Relaxed structures: CaLa2Se4

One point defect at a time was put into CaLa2Se4: Ca vacancy; Se vacancy (5-fold site); Ca-on-La antisite (site 1 of 2). The perfect cell has 28 atoms. Its lattice was held, and the atoms relaxed.

CaLa2Se4 (P2/m), relaxed in r2SCAN:
{"group": "P2/m", "cell": {"a": 7.212, "b": 4.373, "c": 7.482, "beta": 108.71}, "sites": [["Ca", "1a", 0, 0, 0], ["La", "1e", 0.5, 0.5, 0], ["La", "1g", 0.5, 0, 0.5], ["Se", "2m", 0.262, 0, 0.7622], ["Se", "2n", 0.247, 0.5, 0.2514]]}

CaLa2Se4 (P2/m), relaxed in PBEsol:
{"group": "P2/m", "cell": {"a": 7.095, "b": 4.318, "c": 7.397, "beta": 108.88}, "sites": [["Ca", "1a", 0, 0, 0], ["La", "1e", 0.5, 0.5, 0], ["La", "1g", 0.5, 0, 0.5], ["Se", "2m", 0.2602, 0, 0.7603], ["Se", "2n", 0.2458, 0.5, 0.2522]]}

A neutral Ca vacancy in CaLa2Se4 (P2/m), 28-atom cell, relaxed in r2SCAN:
{"group": "C2/m", "cell": {"a": 17.132, "b": 8.746, "c": 11.942, "beta": 92.22}, "sites": [["Ca", "2b", 0, 0.5, 0], ["Ca", "4i", 0.249, 0.5, 0.5062], ["La", "2c", 0, 0, 0.5], ["La", "2d", 0, 0.5, 0.5], ["La", "4i", 0.2351, 0, 0.9853], ["La", "8j", 0.1196, 0.2486, 0.2431], ["Se", "4i", 0.0018, 0.5, 0.25], ["Se", "4i", 0.0034, 0, 0.2547], ["Se", "4i", 0.238, 0, 0.2447], ["Se", "4i", 0.2404, 0.5, 0.2615], ["Se", "8j", 0.1251, 0.2513, 0.4985], ["Se", "8j", 0.131, 0.2746, 0.9974]]}

A neutral Ca vacancy in CaLa2Se4 (P2/m), 28-atom cell, relaxed in PBEsol:
{"group": "C2/m", "cell": {"a": 16.863, "b": 8.635, "c": 11.791, "beta": 92.52}, "sites": [["Ca", "2b", 0, 0.5, 0], ["Ca", "4i", 0.2488, 0.5, 0.5074], ["La", "2c", 0, 0, 0.5], ["La", "2d", 0, 0.5, 0.5], ["La", "4i", 0.234, 0, 0.9838], ["La", "8j", 0.1192, 0.2484, 0.2429], ["Se", "4i", 0.0003, 0.5, 0.2498], ["Se", "4i", 0.0019, 0, 0.254], ["Se", "4i", 0.2387, 0, 0.2425], ["Se", "4i", 0.2407, 0.5, 0.2626], ["Se", "8j", 0.1252, 0.251, 0.4991], ["Se", "8j", 0.1309, 0.276, 0.9962]]}

A neutral Se vacancy (5-fold site) in CaLa2Se4 (P2/m), 28-atom cell, spin-polarized, relaxed in r2SCAN:
27
Lattice="0 -8.7462 0 5.15 -4.3731 6.845 -9.8139 0 6.805" pbc="T T T"
Se -2.378 -8.723 1.794
Se -2.378 -4.397 1.794
La -4.902 -8.747 3.437
La -1.135 -6.56 3.422
La -4.902 -4.372 3.437
La -1.164 -2.187 3.41
Se 0.082 -8.745 5.033
Se 0.082 -4.374 5.033
Se -3.561 -6.56 5.133
Se 3.809 -6.56 5.096
Se 3.862 -10.933 5.201
Se -3.615 -2.187 5.155
Ca -2.298 -8.752 6.836
Ca 5.048 -8.622 6.768
Ca 5.048 -4.497 6.768
Ca -2.298 -4.368 6.836
Se -8.553 -2.187 8.449
Se -1.022 -10.933 8.538
Se -1.016 -6.56 8.539
Se -4.732 -8.745 8.598
Se -4.732 -4.374 8.598
La -3.49 -10.933 10.242
La -7.222 -8.827 10.234
La -3.499 -6.56 10.222
La -7.222 -4.292 10.234
Se -2.304 -8.752 11.902
Se -2.304 -4.368 11.902

A neutral Se vacancy (5-fold site) in CaLa2Se4 (P2/m), 28-atom cell, spin-polarized, relaxed in PBEsol:
27
Lattice="0 -8.6352 0 5.087 -4.3176 6.7237 -9.7066 0 6.694" pbc="T T T"
Se -2.359 -8.616 1.748
Se -2.359 -4.336 1.748
La -4.853 -8.639 3.376
La -1.158 -6.476 3.372
La -4.853 -4.314 3.376
La -1.154 -2.159 3.358
Se 0.095 -8.625 4.948
Se 0.095 -4.328 4.948
Se 3.751 -6.476 5.017
Se 3.8 -10.794 5.117
Se -3.551 -6.476 5.061
Se -3.591 -2.159 5.08
Ca -2.279 -8.642 6.718
Ca 5.003 -8.527 6.656
Ca 5.003 -4.426 6.656
Ca -2.279 -4.311 6.718
Se -8.431 -2.159 8.315
Se -1.004 -10.794 8.374
Se -4.7 -8.634 8.439
Se -1 -6.476 8.375
Se -4.7 -4.318 8.439
La -3.463 -6.476 10.045
La -3.453 -10.794 10.061
La -7.135 -8.713 10.065
La -7.135 -4.24 10.065
Se -2.278 -8.64 11.712
Se -2.278 -4.313 11.712

A neutral Ca-on-La antisite (site 1 of 2) in CaLa2Se4 (P2/m), 28-atom cell, spin-polarized, relaxed in r2SCAN:
{"group": "C2/m", "cell": {"a": 17.132, "b": 8.746, "c": 11.942, "beta": 92.22}, "sites": [["Ca", "2b", 0, 0.5, 0], ["Ca", "8j", 0.1244, 0.254, 0.2481], ["La", "2a", 0, 0, 0], ["La", "4i", 0.249, 0, 0.4998], ["La", "8j", 0.1233, 0.253, 0.7516], ["Se", "4i", 0.0006, 0, 0.252], ["Se", "4i", 0.0006, 0.5, 0.2481], ["Se", "4i", 0.2491, 0, 0.7521], ["Se", "4i", 0.2496, 0, 0.2476], ["Se", "8j", 0.1167, 0.2521, 0.0006], ["Se", "8j", 0.1312, 0.2514, 0.4994]]}

A neutral Ca-on-La antisite (site 1 of 2) in CaLa2Se4 (P2/m), 28-atom cell, spin-polarized, relaxed in PBEsol:
{"group": "C2/m", "cell": {"a": 16.863, "b": 8.635, "c": 11.791, "beta": 92.52}, "sites": [["Ca", "2b", 0, 0.5, 0], ["Ca", "8j", 0.1246, 0.2538, 0.2479], ["La", "2a", 0, 0, 0], ["La", "4i", 0.2489, 0, 0.4998], ["La", "8j", 0.1234, 0.2528, 0.7518], ["Se", "4i", 0.0007, 0, 0.2529], ["Se", "4i", 0.0008, 0.5, 0.2493], ["Se", "4i", 0.2491, 0, 0.7529], ["Se", "4i", 0.2495, 0, 0.2467], ["Se", "8j", 0.1179, 0.252, 0.0006], ["Se", "8j", 0.1304, 0.2514, 0.4995]]}
